Relaxed structures: Im-3m W(110) on R-3m Bi(0001)

10 cells of W(110) on 4 of Bi(0001), with [1-10] along [1-210]; the film is strained by +1.3% and −0.8% in the plane and −0.1% along its normal. The learned potential PET-MAD placed the film on the substrate, for up to three pairs of terminations. DFT then relaxed up to 6 Å on each side of the interface, with the rest of the substrate held and the rest of the film rigid, and the same atoms of each slab alone.

The interface (Bi24W60), relaxed in r2SCAN+rVV10:
84
Lattice="4.5237 0 0 0 15.6705 0 0 0 38.4" pbc="T T F"
Bi 4.518 2.616 7.548
Bi 2.256 6.534 7.548
Bi 4.518 10.451 7.548
Bi 2.256 14.369 7.548
Bi 4.516 0.007 9.148
Bi 2.254 3.924 9.148
Bi 4.516 7.842 9.148
Bi 2.254 11.76 9.148
Bi 2.259 1.305 11.695
Bi 4.521 5.223 11.695
Bi 2.259 9.14 11.695
Bi 4.521 13.058 11.695
Bi 4.522 10.446 13.312
Bi 2.251 14.414 13.333
Bi 0.004 2.689 13.382
Bi 2.275 6.489 13.369
Bi 4.481 0.032 15.448
Bi 0.004 7.868 15.506
Bi 2.253 11.784 15.548
Bi 2.229 3.79 15.733
Bi 4.521 13.132 17.124
Bi 2.295 9.215 17.151
Bi 2.196 1.015 17.444
Bi 4.484 5.398 17.404
W 4.343 0.896 19.843
W 2.077 5.605 19.826
W 2.071 2.492 19.908
W 4.332 3.995 19.903
W 4.331 7.177 19.881
W 2.063 8.737 19.879
W 4.332 10.291 19.889
W 2.068 11.867 19.885
W 4.328 13.42 19.885
W 2.075 14.968 19.871
W 2.072 0.892 22.038
W 4.333 5.598 22.032
W 4.332 8.729 22.043
W 2.071 13.423 22.047
W 4.334 2.451 22.062
W 2.071 4.032 22.059
W 2.07 7.148 22.053
W 2.068 10.302 22.056
W 4.331 11.852 22.061
W 4.333 15.003 22.053
W 4.334 0.892 24.282
W 2.071 2.459 24.286
W 4.333 4.027 24.288
W 2.071 5.593 24.279
W 4.332 7.159 24.286
W 2.07 8.725 24.285
W 4.332 10.292 24.289
W 2.07 11.863 24.289
W 4.332 13.431 24.285
W 2.071 14.996 24.286
W 2.07 0.891 26.521
W 4.332 2.458 26.521
W 2.07 4.025 26.521
W 4.332 5.593 26.521
W 2.07 7.16 26.521
W 4.332 8.727 26.521
W 2.07 10.294 26.521
W 4.332 11.861 26.521
W 2.07 13.428 26.521
W 4.332 14.995 26.521
W 4.332 0.89 28.745
W 2.07 2.457 28.745
W 4.332 4.024 28.745
W 2.07 5.591 28.745
W 4.332 7.158 28.745
W 2.07 8.725 28.745
W 4.332 10.292 28.745
W 2.07 11.859 28.745
W 4.332 13.426 28.745
W 2.07 14.993 28.745
W 2.067 0.89 30.894
W 4.329 2.457 30.894
W 2.067 4.024 30.894
W 4.329 5.591 30.894
W 2.067 7.158 30.894
W 4.329 8.725 30.894
W 2.067 10.292 30.894
W 4.329 11.859 30.894
W 2.067 13.426 30.894
W 4.329 14.993 30.894

The strained slab of Im-3m W(110) alone (W60), relaxed in r2SCAN+rVV10:
60
Lattice="4.5237 0 0 0 15.6705 0 0 0 24" pbc="T T F"
W 4.337 0.893 6.474
W 2.075 2.46 6.474
W 4.337 4.027 6.474
W 2.075 5.594 6.474
W 4.337 7.161 6.474
W 2.075 8.728 6.474
W 4.337 10.295 6.474
W 2.075 11.862 6.474
W 4.337 13.429 6.474
W 2.075 14.996 6.474
W 2.075 0.893 8.634
W 4.337 2.46 8.634
W 2.075 4.027 8.634
W 4.337 5.594 8.634
W 2.075 7.161 8.634
W 4.337 8.729 8.634
W 2.075 10.295 8.634
W 4.337 11.863 8.634
W 2.075 13.43 8.634
W 4.337 14.997 8.634
W 4.337 0.893 10.881
W 2.075 2.461 10.881
W 4.337 4.028 10.881
W 2.075 5.595 10.881
W 4.337 7.162 10.881
W 2.075 8.729 10.881
W 4.337 10.296 10.881
W 2.075 11.863 10.881
W 4.337 13.43 10.881
W 2.075 14.997 10.881
W 2.075 0.894 13.117
W 4.337 2.461 13.117
W 2.075 4.028 13.117
W 4.337 5.595 13.117
W 2.075 7.162 13.117
W 4.337 8.729 13.117
W 2.075 10.296 13.117
W 4.337 11.863 13.117
W 2.075 13.43 13.117
W 4.337 14.997 13.117
W 4.337 0.892 15.341
W 2.075 2.459 15.341
W 4.337 4.026 15.341
W 2.075 5.593 15.341
W 4.337 7.16 15.341
W 2.075 8.727 15.341
W 4.337 10.294 15.341
W 2.075 11.862 15.341
W 4.337 13.429 15.341
W 2.075 14.996 15.341
W 2.072 0.892 17.49
W 4.334 2.459 17.49
W 2.072 4.026 17.49
W 4.334 5.593 17.49
W 2.072 7.16 17.49
W 4.334 8.727 17.49
W 2.072 10.294 17.49
W 4.334 11.861 17.49
W 2.072 13.428 17.49
W 4.334 14.995 17.49
